Relaxed structures from a DFT study of interstitial H at the threading mixed (a+c) dislocation in GaN (P63mc)

They can include metastable forms and reference structures, such as a clean host or a free molecule. Learned potentials proposed many of the starting structures, and made any amorphous part.

The defect in the dipole's cell (Ga336HN336, charge +1), relaxed in r2SCAN:
673
Lattice="19.2073 -19.3712 2.4399 18.9034 19.3712 -3.2153 0 0 10.3674" pbc="T T T"
N 16.952 12.002 -1.85
N 21.711 9.212 -1.773
N 23.343 11.991 -1.788
N 15.565 14.847 -1.761
N 20.177 11.98 -1.746
Ga 13.667 10.168 -1.573
N 18.79 14.757 -1.636
N 21.95 14.757 -1.624
Ga 28.038 7.447 -1.507
Ga 26.45 10.161 -1.371
N 20.655 17.537 -1.408
N 17.488 17.583 -1.392
Ga 16.892 10.114 -1.274
Ga 15.341 12.941 -1.292
Ga 24.911 7.422 -1.2
Ga 23.302 10.155 -1.176
Ga 24.945 12.913 -1.181
Ga 26.616 4.715 -1.124
Ga 18.545 7.349 -1.142
Ga 21.757 7.385 -1.084
Ga 20.119 10.126 -1.143
Ga 18.59 12.886 -1.108
Ga 21.787 12.902 -1.079
Ga 20.332 4.612 -0.915
Ga 23.508 4.645 -0.938
Ga 17.298 15.708 -0.939
Ga 20.415 15.674 -0.913
Ga 28.59 2.088 -0.782
Ga 25.454 1.913 -0.695
Ga 19.131 18.467 -0.678
Ga 35.351 0.991 -0.599
Ga 32.208 1.26 -0.576
Ga 19.138 1.823 -0.628
Ga 22.296 1.866 -0.636
Ga 30.302 -0.512 -0.459
N 32.566 4.782 -0.37
Ga 24.199 -0.886 -0.332
Ga 27.329 -0.8 -0.344
N 7.082 4.641 -0.284
Ga 12.852 0.54 -0.13
Ga 34.17 3.792 -0.099
N 10.354 4.578 -0.12
N 8.859 7.395 -0.078
Ga 9.888 0.842 0.029
Ga 6.742 0.913 0.042
H 31.646 -3.916 0.145
Ga 3.582 0.922 0.063
N 10.517 10.209 0.066
Ga 29.271 -3.512 0.157
N 12.117 7.331 0.203
Ga 16.783 -3.8 0.31
Ga 5.449 3.697 0.265
Ga 8.658 3.665 0.327
N 29.547 4.801 0.27
N 13.712 4.415 0.39
Ga 7.208 6.468 0.445
N 27.975 7.47 0.433
N 13.721 10.19 0.4
Ga 11.928 3.577 0.55
Ga 10.427 6.414 0.627
N 15.326 7.29 0.582
N 26.404 10.183 0.573
Ga 31.204 -6.35 0.66
N 12.2 -4.774 0.721
Ga 31.184 4.097 0.717
N 24.889 7.416 0.746
N 16.918 10.125 0.693
N 15.388 12.981 0.675
Ga 15.391 -6.588 0.828
N 26.591 4.688 0.818
N 18.564 7.332 0.821
Ga 12.076 9.208 0.843
N 20.116 10.134 0.814
N 23.278 10.166 0.774
N 24.897 12.946 0.767
N 10.64 -7.439 0.881
N 17.128 4.508 0.923
Ga 29.601 6.609 0.885
N 21.759 7.373 0.87
N 18.581 12.919 0.852
N 21.756 12.928 0.875
N 20.362 4.581 1.045
N 23.522 4.62 1.013
Ga 13.67 6.29 1.005
N 17.171 15.729 1.013
N 20.348 15.707 1.041
N 33.546 -1.58 1.064
Ga 28.016 9.274 1.061
Ga 13.702 12.052 1.053
N 7.552 -7.39 1.236
Ga 13.841 -4.064 1.18
N 28.653 2.008 1.167
Ga 15.275 9.174 1.183
Ga 12.273 -6.585 1.331
N 9.229 -4.668 1.266
N 16.013 1.636 1.348
N 19.168 1.78 1.331
N 22.332 1.832 1.322
N 25.497 1.872 1.264
Ga 26.499 6.532 1.316
Ga 24.879 9.247 1.343
N 19.067 18.499 1.274
N 35.387 1.071 1.361
N 32.256 1.336 1.362
Ga 28.188 3.837 1.412
Ga 16.95 6.4 1.4
Ga 18.513 9.195 1.407
Ga 16.948 11.97 1.365
Ga 23.347 11.989 1.446
Ga 10.689 -9.241 1.498
N 6.172 -4.61 1.499
N 30.309 -0.527 1.459
Ga 20.189 6.449 1.548
Ga 23.37 6.477 1.52
Ga 21.72 9.221 1.458
Ga 20.17 11.97 1.481
Ga 15.531 14.763 1.518
Ga 33.677 -3.337 1.605
N 11.206 -1.986 1.56
N 24.236 -0.925 1.622
N 27.37 -0.849 1.605
Ga 15.613 3.506 1.587
Ga 18.749 14.737 1.601
Ga 21.928 14.743 1.609
N 8.068 -1.85 1.684
N 14.764 -1.365 1.699
N 17.9 -1.058 1.716
N 21.076 -0.966 1.654
Ga 18.81 3.651 1.741
Ga 25.133 3.732 1.683
Ga 9.165 -6.505 1.779
Ga 10.833 -3.823 1.846
N 4.912 -1.832 1.768
Ga 35.225 -0.774 1.808
N 12.835 0.569 1.799
Ga 21.995 3.697 1.767
N 34.143 3.875 1.835
Ga 17.468 17.547 1.836
Ga 20.63 17.516 1.822
N 23.016 -3.711 1.929
Ga 32.115 -0.557 1.946
N 19.863 -3.751 2.01
N 26.216 -3.67 1.958
N 3.607 0.945 2.018
N 6.766 0.941 1.996
N 9.904 0.884 1.98
Ga 23.967 0.95 2.04
Ga 27.156 1.037 1.989
N 23.073 -14.724 2.126
N 24.804 -6.46 2.147
Ga 7.778 -3.709 2.136
N 29.47 -3.535 2.098
Ga 17.67 0.828 2.099
Ga 20.804 0.909 2.073
Ga 30.372 1.514 2.051
N 19.905 -14.719 2.201
N 24.826 -11.97 2.243
N 23.262 -9.227 2.248
N 21.613 -6.488 2.175
N 16.764 -3.884 2.247
Ga 14.656 0.576 2.245
Ga 33.86 2.03 2.161
N 5.473 3.721 2.222
N 21.629 -11.98 2.268
N 26.48 -9.199 2.297
N 28.044 -6.396 2.28
Ga 4.655 -3.692 2.263
Ga 29.045 -1.656 2.349
N 8.69 3.7 2.289
N 16.784 -14.656 2.399
N 18.472 -11.969 2.435
N 20.087 -9.248 2.353
N 18.465 -6.54 2.364
Ga 19.549 -1.885 2.431
Ga 22.707 -1.84 2.372
Ga 25.871 -1.788 2.362
Ga 12.882 -1.403 2.402
Ga 9.715 -1.002 2.384
N 7.229 6.486 2.404
Ga 19.624 -18.444 2.549
Ga 16.389 -2.037 2.527
Ga 3.375 -0.919 2.504
Ga 6.537 -0.929 2.456
N 11.965 3.6 2.51
N 31.06 3.746 2.529
N 16.931 -9.258 2.616
N 31.343 -6.274 2.636
Ga 24.647 -4.585 2.645
N 10.464 6.432 2.593
Ga 21.483 -15.679 2.734
Ga 21.477 -4.624 2.676
Ga 11.57 1.701 2.71
Ga 8.394 1.819 2.724
Ga 2.067 1.855 2.75
Ga 5.226 1.853 2.717
N 15.331 -11.937 2.755
Ga 23.225 -7.373 2.827
N 15.333 -6.56 2.766
Ga 18.379 -4.685 2.849
Ga 27.906 -4.493 2.75
N 29.542 6.535 2.823
N 12.116 9.2 2.815
Ga 18.344 -15.666 2.854
Ga 20.062 -12.914 2.945
Ga 23.222 -12.906 2.85
Ga 21.691 -10.153 2.931
Ga 24.866 -10.127 2.897
Ga 20.079 -7.411 2.941
Ga 26.426 -7.329 2.87
Ga 7.103 4.613 2.938
Ga 32.666 4.685 2.88
Ga 28.075 -10.115 3.013
N 13.782 -9.241 3.009
N 13.723 -3.778 2.997
N 13.734 6.301 2.983
N 27.967 9.24 3.001
N 13.724 12.07 3.022
Ga 18.547 -10.161 3.116
Ga 29.659 -7.272 3.093
Ga 10.362 4.532 3.093
Ga 8.845 7.373 3.138
Ga 16.937 -12.88 3.185
N 12.199 -11.896 3.202
Ga 16.961 -7.44 3.229
N 15.306 9.176 3.155
N 12.21 -6.528 3.27
Ga 15.312 -4.721 3.322
Ga 31.391 -4.441 3.34
N 26.445 6.484 3.259
N 24.851 9.23 3.289
Ga 10.475 10.178 3.276
N 16.958 11.997 3.332
Ga 15.409 -10.142 3.447
N 10.632 -9.208 3.439
N 33.203 -3.512 3.382
N 28.095 3.736 3.352
N 16.976 6.382 3.366
Ga 12.078 7.297 3.413
N 18.524 9.196 3.368
N 21.711 9.213 3.411
N 20.175 11.983 3.438
N 23.341 11.993 3.396
N 15.538 3.522 3.52
Ga 29.692 4.745 3.515
N 20.178 6.426 3.505
N 23.336 6.445 3.471
N 15.53 14.839 3.461
Ga 13.828 -12.798 3.599
N 25.069 3.676 3.63
Ga 13.752 4.418 3.629
Ga 13.672 10.163 3.615
N 18.757 14.766 3.559
N 21.939 14.76 3.562
Ga 13.835 -7.445 3.667
N 9.103 -6.463 3.722
N 18.766 3.622 3.699
N 21.945 3.654 3.721
Ga 28.038 7.448 3.677
N 10.735 -3.738 3.782
N 35.142 -0.798 3.752
Ga 15.292 7.289 3.794
Ga 26.45 10.161 3.813
N 20.649 17.537 3.777
N 17.478 17.574 3.791
Ga 12.262 -10.106 3.869
N 32.1 -0.573 3.874
Ga 16.895 10.112 3.912
Ga 15.343 12.927 3.897
Ga 12.349 -4.728 3.967
N 17.621 0.788 4.048
N 20.751 0.86 4.026
N 23.907 0.896 3.996
N 27.093 0.971 3.95
N 30.302 1.354 3.99
Ga 18.546 7.348 4.042
Ga 24.911 7.422 3.984
Ga 20.119 10.128 4.041
Ga 23.302 10.155 4.008
Ga 24.944 12.914 4.003
Ga 10.707 -7.417 4.126
N 7.706 -3.658 4.081
N 33.851 2.093 4.109
Ga 17.082 4.555 4.137
Ga 26.616 4.714 4.06
Ga 21.757 7.385 4.1
Ga 18.586 12.891 4.077
Ga 21.785 12.903 4.106
N 4.592 -3.651 4.214
N 14.618 0.549 4.178
Ga 23.509 4.645 4.246
Ga 17.214 15.704 4.245
N 22.659 -1.891 4.326
N 25.827 -1.846 4.318
N 28.981 -1.76 4.308
Ga 33.503 -1.68 4.329
N 12.827 -1.325 4.338
N 9.653 -0.949 4.343
Ga 20.334 4.612 4.269
Ga 20.392 15.673 4.27
N 19.5 -1.939 4.385
N 6.474 -0.882 4.411
Ga 28.593 2.087 4.402
N 19.648 -18.412 4.505
Ga 7.579 -7.388 4.477
Ga 9.259 -4.692 4.51
N 16.387 -2.115 4.477
N 3.314 -0.879 4.457
Ga 22.3 1.865 4.548
Ga 25.459 1.91 4.489
Ga 19.115 18.459 4.505
N 21.429 -4.665 4.627
N 24.619 -4.622 4.603
Ga 35.36 1 4.598
Ga 32.209 1.27 4.607
Ga 15.988 1.711 4.571
Ga 19.14 1.823 4.556
N 21.499 -15.656 4.687
Ga 6.165 -4.624 4.736
N 27.885 -4.55 4.722
Ga 30.316 -0.513 4.724
N 11.505 1.787 4.668
N 2.011 1.891 4.702
N 5.178 1.892 4.671
N 8.352 1.867 4.68
N 18.35 -15.627 4.803
N 23.23 -12.891 4.804
N 23.206 -7.389 4.781
N 26.431 -7.348 4.833
N 18.304 -4.743 4.794
Ga 11.154 -2.072 4.794
Ga 27.354 -0.813 4.839
N 32.566 4.783 4.815
N 20.054 -12.897 4.894
N 21.676 -10.151 4.881
N 24.872 -10.125 4.854
N 20.035 -7.431 4.888
Ga 8.037 -1.883 4.912
Ga 14.735 -1.284 4.937
Ga 17.88 -0.997 4.939
Ga 21.051 -0.927 4.881
Ga 24.21 -0.889 4.851
N 7.082 4.639 4.899
N 28.098 -10.12 4.977
Ga 4.885 -1.853 4.998
N 16.907 -12.858 5.126
N 18.511 -10.161 5.06
N 29.693 -7.309 5.057
Ga 12.853 0.539 5.054
Ga 34.172 3.796 5.086
N 10.355 4.576 5.063
N 8.856 7.388 5.104
N 16.893 -7.472 5.172
N 31.224 -4.428 5.246
Ga 19.85 -3.711 5.243
Ga 22.991 -3.678 5.155
Ga 26.184 -3.633 5.172
Ga 9.889 0.842 5.213
Ga 3.584 0.923 5.248
Ga 6.743 0.913 5.226
N 10.507 10.189 5.247
Ga 18.126 -17.479 5.272
N 15.195 -4.813 5.259
Ga 19.963 -14.745 5.437
Ga 23.112 -14.748 5.356
N 15.351 -10.162 5.388
Ga 21.612 -6.462 5.408
Ga 24.785 -6.434 5.373
Ga 29.448 -3.556 5.361
Ga 5.449 3.696 5.448
N 12.116 7.327 5.387
N 13.756 -12.847 5.539
Ga 21.66 -11.988 5.501
Ga 24.836 -11.979 5.469
Ga 23.268 -9.216 5.477
Ga 26.463 -9.197 5.518
Ga 28.004 -6.387 5.495
Ga 16.785 -3.8 5.494
Ga 8.658 3.664 5.511
N 29.547 4.8 5.454
Ga 16.861 -14.698 5.64
Ga 20.113 -9.238 5.59
N 13.76 -7.481 5.606
Ga 18.487 -6.511 5.605
N 13.714 4.413 5.575
Ga 7.206 6.465 5.628
N 27.975 7.47 5.617
N 13.715 10.19 5.589
Ga 18.524 -11.982 5.674
Ga 11.929 3.575 5.734
N 12.198 -10.139 5.808
Ga 31.248 -6.326 5.837
Ga 10.426 6.412 5.81
N 15.326 7.29 5.767
N 26.403 10.183 5.757
Ga 16.978 -9.267 5.858
N 12.2 -4.774 5.905
Ga 31.184 4.096 5.901
N 24.889 7.416 5.929
N 16.915 10.128 5.877
N 15.369 12.973 5.863
Ga 15.395 -11.971 5.997
Ga 15.392 -6.587 6.011
N 26.592 4.687 6.002
N 18.564 7.333 6.005
Ga 12.074 9.203 6.026
N 20.115 10.135 5.998
N 23.278 10.166 5.958
N 18.574 12.917 6.036
N 24.896 12.946 5.951
N 10.64 -7.439 6.065
N 17.128 4.508 6.107
Ga 29.601 6.609 6.069
N 21.759 7.374 6.053
N 21.753 12.928 6.059
N 20.362 4.581 6.229
N 23.522 4.62 6.197
Ga 13.671 6.289 6.189
Ga 28.016 9.274 6.244
Ga 13.671 12.066 6.229
N 17.138 15.727 6.197
N 20.337 15.706 6.224
Ga 13.839 -9.269 6.253
N 33.519 -1.635 6.272
Ga 12.267 -11.932 6.446
N 7.551 -7.39 6.42
N 9.228 -4.667 6.449
Ga 13.842 -4.064 6.363
N 25.499 1.87 6.448
N 28.654 2.005 6.352
Ga 15.271 9.177 6.364
Ga 12.273 -6.585 6.514
N 32.251 1.326 6.546
N 16.012 1.637 6.532
N 19.168 1.781 6.515
N 22.333 1.832 6.505
Ga 26.499 6.531 6.499
Ga 24.879 9.248 6.526
Ga 16.935 11.977 6.549
N 19.057 18.495 6.458
Ga 33.26 -3.495 6.57
N 30.305 -0.539 6.646
N 35.376 1.039 6.553
Ga 28.189 3.834 6.596
Ga 16.95 6.401 6.583
Ga 18.51 9.197 6.59
Ga 21.719 9.222 6.641
Ga 23.346 11.989 6.63
Ga 15.443 14.798 6.623
Ga 10.689 -9.24 6.682
N 6.168 -4.609 6.683
N 11.205 -1.986 6.744
Ga 20.189 6.449 6.731
Ga 23.37 6.477 6.704
Ga 20.165 11.972 6.663
N 21.076 -0.966 6.837
N 24.237 -0.926 6.805
N 27.372 -0.86 6.79
Ga 15.611 3.508 6.769
Ga 18.726 14.739 6.769
Ga 21.92 14.744 6.789
N 8.066 -1.85 6.868
N 14.764 -1.364 6.883
N 17.9 -1.058 6.9
Ga 18.81 3.652 6.925
Ga 25.134 3.73 6.866
Ga 9.165 -6.505 6.963
Ga 10.833 -3.823 7.03
N 4.909 -1.832 6.952
Ga 35.185 -0.831 6.988
N 12.835 0.57 6.983
Ga 21.995 3.697 6.95
N 34.143 3.867 7.018
Ga 17.453 17.54 7.01
Ga 20.623 17.515 7.002
N 23.015 -3.711 7.11
N 26.214 -3.674 7.135
Ga 32.113 -0.571 7.126
N 18.065 -17.448 7.224
N 19.863 -3.75 7.193
N 3.605 0.944 7.202
N 6.766 0.94 7.18
N 9.903 0.884 7.164
Ga 23.966 0.95 7.224
Ga 27.156 1.032 7.17
Ga 30.371 1.508 7.237
N 23.074 -14.725 7.31
N 24.802 -6.462 7.331
Ga 7.775 -3.708 7.32
N 29.477 -3.578 7.329
Ga 17.67 0.828 7.283
Ga 20.804 0.91 7.256
Ga 33.858 2.019 7.341
N 19.907 -14.717 7.385
N 24.825 -11.972 7.426
N 23.261 -9.227 7.431
N 21.612 -6.488 7.359
N 16.764 -3.883 7.43
Ga 4.648 -3.691 7.447
Ga 14.655 0.577 7.429
N 5.472 3.719 7.406
N 21.629 -11.98 7.451
N 20.087 -9.248 7.536
N 26.476 -9.206 7.479
N 18.465 -6.539 7.548
N 28.036 -6.411 7.462
Ga 25.866 -1.791 7.545
Ga 29.037 -1.662 7.527
N 8.689 3.7 7.473
N 16.786 -14.654 7.583
N 18.473 -11.968 7.618
Ga 19.549 -1.885 7.614
Ga 22.705 -1.84 7.554
Ga 12.882 -1.403 7.586
Ga 9.714 -1.002 7.568
Ga 6.535 -0.929 7.639
N 7.227 6.484 7.588
Ga 19.629 -18.442 7.736
Ga 16.389 -2.036 7.71
Ga 3.369 -0.92 7.688
N 11.965 3.6 7.694
N 31.06 3.744 7.713
N 16.931 -9.257 7.8
N 31.305 -6.331 7.798
Ga 24.639 -4.588 7.825
N 10.462 6.432 7.777
Ga 21.484 -15.679 7.918
N 15.331 -11.937 7.939
N 15.333 -6.56 7.95
Ga 21.476 -4.624 7.859
Ga 27.858 -4.516 7.926
Ga 11.569 1.701 7.894
Ga 8.394 1.819 7.908
Ga 2.062 1.852 7.933
Ga 5.225 1.852 7.901
Ga 18.346 -15.663 8.04
Ga 23.221 -12.907 8.034
Ga 23.223 -7.374 8.011
Ga 18.379 -4.685 8.033
N 29.542 6.535 8.007
N 12.11 9.202 8
Ga 20.063 -12.913 8.129
Ga 21.69 -10.153 8.115
Ga 24.863 -10.131 8.08
Ga 20.079 -7.411 8.125
Ga 26.419 -7.338 8.053
Ga 7.102 4.612 8.122
Ga 32.667 4.681 8.063
Ga 28.069 -10.126 8.196
N 13.781 -9.241 8.193
N 13.722 -3.778 8.181
N 13.733 6.303 8.167
N 27.967 9.24 8.185
N 13.699 12.093 8.209
Ga 18.547 -10.16 8.3
Ga 29.647 -7.301 8.27
Ga 31.138 -4.436 8.27
Ga 10.362 4.532 8.276
Ga 8.843 7.37 8.322
N 15.301 9.182 8.337
Ga 16.938 -12.879 8.369
N 12.199 -11.896 8.386
Ga 16.961 -7.44 8.413
N 26.445 6.484 8.443
N 12.21 -6.528 8.454
Ga 15.312 -4.721 8.506
N 33.057 -3.56 8.49
N 28.094 3.736 8.535
N 16.974 6.384 8.549
N 24.851 9.229 8.473
Ga 10.464 10.171 8.463
Ga 15.408 -10.141 8.631
N 10.632 -9.208 8.623
Ga 12.077 7.298 8.597
N 18.522 9.198 8.551
N 15.537 3.523 8.703
Ga 29.692 4.744 8.698
N 20.177 6.427 8.688
N 23.336 6.445 8.654
Ga 13.828 -12.797 8.783
N 25.068 3.677 8.813
Ga 13.751 4.419 8.812
Ga 13.835 -7.445 8.85
N 9.103 -6.463 8.905
N 35.12 -0.818 8.935
N 18.764 3.623 8.883
N 21.944 3.655 8.904
N 10.735 -3.738 8.965
Ga 15.29 7.292 8.976
Ga 12.261 -10.106 9.053
N 32.085 -0.582 9.062
N 27.086 0.975 9.131
Ga 12.349 -4.728 9.15
N 17.619 0.789 9.232
N 20.749 0.861 9.209
N 23.903 0.897 9.179
N 30.297 1.35 9.173
Ga 10.706 -7.417 9.31
N 7.705 -3.658 9.265
N 33.845 2.089 9.29
Ga 17.08 4.557 9.32
N 4.588 -3.651 9.398
N 14.617 0.55 9.362
N 22.651 -1.891 9.509
N 25.811 -1.846 9.5
N 28.951 -1.75 9.482
Ga 33.472 -1.732 9.456
N 12.826 -1.325 9.521
N 9.652 -0.949 9.527
N 19.496 -1.939 9.569
N 3.309 -0.88 9.641
N 6.472 -0.882 9.595
N 19.644 -18.418 9.69
Ga 7.578 -7.388 9.661
Ga 9.258 -4.692 9.694
N 16.385 -2.115 9.661
N 21.418 -4.667 9.81
N 24.589 -4.627 9.783
Ga 15.986 1.712 9.754
N 21.497 -15.659 9.871
Ga 6.163 -4.624 9.919
N 27.794 -4.568 9.887
N 11.504 1.787 9.852
N 2.008 1.89 9.886
N 5.177 1.892 9.855
N 8.351 1.868 9.864
N 18.347 -15.637 9.988
N 23.228 -12.893 9.988
N 24.867 -10.129 10.037
N 23.199 -7.394 9.965
N 26.417 -7.357 10.016
N 18.299 -4.744 9.977
Ga 11.153 -2.072 9.978
N 20.052 -12.901 10.078
N 21.673 -10.154 10.065
N 20.032 -7.433 10.072
Ga 8.036 -1.883 10.095
Ga 14.733 -1.283 10.121
Ga 17.877 -0.996 10.122
Ga 21.046 -0.926 10.065
N 18.509 -10.163 10.244
N 28.091 -10.126 10.161
N 29.668 -7.323 10.247
N 30.912 -4.544 10.188
Ga 4.882 -1.853 10.18
N 16.906 -12.861 10.31
Ga 22.975 -3.678 10.34
N 16.891 -7.474 10.356
N 15.194 -4.814 10.443
Ga 19.843 -3.711 10.427
Ga 26.134 -3.634 10.365
Ga 18.116 -17.493 10.454
Ga 23.11 -14.75 10.539
Ga 19.96 -14.75 10.62
N 15.351 -10.164 10.572
Ga 21.607 -6.464 10.592
Ga 24.775 -6.437 10.557
N 13.756 -12.85 10.723
Ga 21.658 -11.99 10.685
Ga 24.834 -11.982 10.653
Ga 23.264 -9.219 10.662
Ga 26.457 -9.202 10.703
Ga 27.979 -6.391 10.683
Ga 16.859 -14.702 10.824
Ga 20.111 -9.239 10.774
N 13.76 -7.482 10.79
Ga 18.485 -6.511 10.789
Ga 18.523 -11.985 10.858
N 12.198 -10.14 10.992
Ga 16.977 -9.268 11.042
Ga 15.395 -11.973 11.181
Ga 13.838 -9.27 11.437
Ga 12.267 -11.933 11.629
N 18.058 -17.454 12.405
